Relaxed point defects in Ca3SiO (Pnma)

Each is one defect in a periodic cell, named by the atoms that it adds and removes. Nearby atoms may have rearranged, and its site needn't be the most stable one. Unless it was free, the lattice is the bulk crystal's, which may come from another functional.

One interstitial Si atom (Ca48O16Si17, atomic moments summing to 0.8 μB), loosely relaxed in r2SCAN:
81
Lattice="-13.2755 0 0 -6.6377 9.3962 6.6563 -6.6377 9.3962 -6.6563" pbc="T T T"
Ca -11.632 9.574 -5.005
Ca -8.287 9.578 -5.002
Ca -18.306 9.001 -4.945
Ca -14.89 9.003 -4.944
Ca -16.597 11.722 -3.728
Ca -9.958 7.053 -3.621
Si -19.885 11.718 -3.361
Si -13.308 11.716 -3.361
Si -13.279 7.018 -3.323
Si -6.645 7.019 -3.322
O -16.599 9.324 -3.314
O -9.961 9.389 -3.344
O -9.96 14.044 -3.344
O -16.598 14.116 -3.301
Ca -9.962 11.717 -3.097
Ca -16.598 6.983 -3.029
Ca -14.92 4.449 -1.657
Ca -11.666 5.03 -1.707
Ca -8.248 5.024 -1.713
Ca -11.621 9.215 -1.665
Ca -8.302 9.22 -1.662
Ca -18.249 9.588 -1.682
Ca -14.95 9.589 -1.681
Ca -18.245 13.847 -1.673
Ca -14.944 13.845 -1.68
Ca -21.573 14.219 -1.666
Ca -11.615 14.223 -1.659
Ca -4.991 4.45 -1.649
Si -9.963 1.229 -0.022
Ca -12.88 2.319 0.001
Ca -7.042 2.321 0.002
Si -3.324 2.321 0.006
Si -9.96 3.412 0.027
O -13.297 4.71 0.001
O -6.622 4.713 0
Si -16.594 7.014 -0.006
Ca -13.575 7.052 -0.002
Ca -6.341 7.053 -0.006
Si -9.956 7.159 -0.009
O -19.903 9.388 0
O -13.293 9.388 -0.001
Ca -20.156 11.716 0.005
Si -16.6 11.717 0.006
Ca -13.041 11.716 0.003
Si -9.963 11.716 0.003
O -19.903 14.045 0.003
O -13.293 14.045 0.002
Si -23.232 16.275 -0.002
Ca -19.616 16.379 0.002
Si -16.595 16.418 0.003
Ca -13.578 16.379 0.004
O -19.9 18.722 0.001
O -13.298 18.72 0.002
Ca -14.927 4.458 1.65
Ca -4.999 4.462 1.656
Ca -11.672 5.041 1.722
Ca -8.252 5.044 1.718
Ca -11.619 9.201 1.665
Ca -8.3 9.203 1.667
Ca -18.245 9.573 1.675
Ca -14.949 9.578 1.676
Ca -18.25 13.857 1.685
Ca -14.953 13.852 1.678
Ca -21.579 14.229 1.663
Ca -11.623 14.231 1.669
Ca -16.597 6.981 3.024
Ca -9.96 11.715 3.093
Si -13.283 7.022 3.334
Si -6.64 7.018 3.334
O -16.598 9.316 3.304
O -9.96 9.388 3.347
O -9.96 14.043 3.345
O -16.597 14.107 3.316
Si -19.88 11.713 3.354
Si -13.312 11.717 3.353
Ca -9.962 7.054 3.636
Ca -16.599 11.71 3.727
Ca -18.31 9.001 4.938
Ca -14.889 9.004 4.939
Ca -11.636 9.588 5.005
Ca -8.287 9.588 5.006

One interstitial Si atom (Ca48O16Si17, charge +1, atomic moments summing to 1.1 μB), relaxed in r2SCAN:
81
Lattice="-13.2755 0 0 -6.6377 9.3962 6.6563 -6.6377 9.3962 -6.6563" pbc="T T T"
O -19.912 9.408 -6.643
Ca -8.463 9.416 -5.188
Ca -15.076 9.44 -5.138
Ca -11.758 9.239 -4.896
Ca -18.406 9.593 -4.84
Ca -10.121 11.761 -3.49
Ca -16.733 7.046 -3.449
O -9.984 9.402 -3.373
Si -19.932 11.744 -3.36
Si -13.301 11.786 -3.362
Si -13.295 7.046 -3.348
Ca -9.831 7.047 -3.28
Si -6.649 7.046 -3.344
O -16.605 9.403 -3.336
O -23.214 14.082 -3.334
Ca -16.491 11.761 -3.194
Ca -8.183 4.488 -1.867
Ca -8.181 9.601 -1.869
Ca -14.754 14.348 -1.887
Ca -14.831 4.843 -1.812
Ca -14.831 9.248 -1.812
Ca -21.411 13.89 -1.827
Ca -11.513 4.676 -1.568
Ca -11.512 9.418 -1.568
Ca -4.849 4.696 -1.519
Ca -18.124 9.397 -1.52
Ca -18.101 14.1 -1.542
Ca -11.382 13.999 -1.435
Ca -6.828 7.045 -0.336
Ca -13.432 2.333 -0.169
Ca -13.432 11.758 -0.166
O -6.676 4.684 -0.066
Si -10.051 7.047 -0.113
O -6.674 9.408 -0.067
Ca -20.035 16.442 -0.141
Si -9.978 2.35 -0.025
Si -3.334 2.348 -0.021
O -13.312 4.691 -0.034
Si -16.642 7.046 -0.001
O -13.312 9.401 -0.034
Si -16.61 11.744 -0.021
Si -9.977 11.742 -0.024
O -19.914 14.087 -0.018
O -13.276 14.08 0.015
Si -16.579 16.441 -0.048
Ca -6.494 2.363 0.096
Ca -13.215 7.046 0.11
Ca -19.769 11.73 0.094
Si -23.178 16.44 0.058
Ca -13.147 16.443 0.292
Ca -8.562 4.589 1.391
Ca -8.563 9.504 1.39
Ca -15.124 4.684 1.492
Ca -15.125 9.407 1.492
Ca -21.713 14.047 1.518
Ca -15.101 14.072 1.471
Ca -11.814 4.498 1.773
Ca -5.196 4.96 1.838
Ca -18.472 9.134 1.836
Ca -11.816 9.591 1.776
Ca -11.77 13.897 1.818
Ca -18.395 14.249 1.761
Si -7.427 7.046 2.521
Ca -10.281 7.046 3.123
Ca -16.761 11.729 3.168
O -10.013 4.685 3.283
Si -13.289 7.046 3.312
O -16.576 9.408 3.323
O -10.014 9.406 3.284
Si -19.939 11.701 3.291
Si -13.293 11.743 3.297
O -16.622 14.086 3.285
O -9.967 14.086 3.322
Ca -16.3 7.047 3.461
Ca -9.855 11.727 3.463
Si -5.886 7.047 4.085
Ca -8.117 9.138 4.767
Ca -14.775 9.6 4.831
Ca -11.464 9.389 5.115
Ca -18.019 9.487 5.221
O -13.277 9.402 6.639
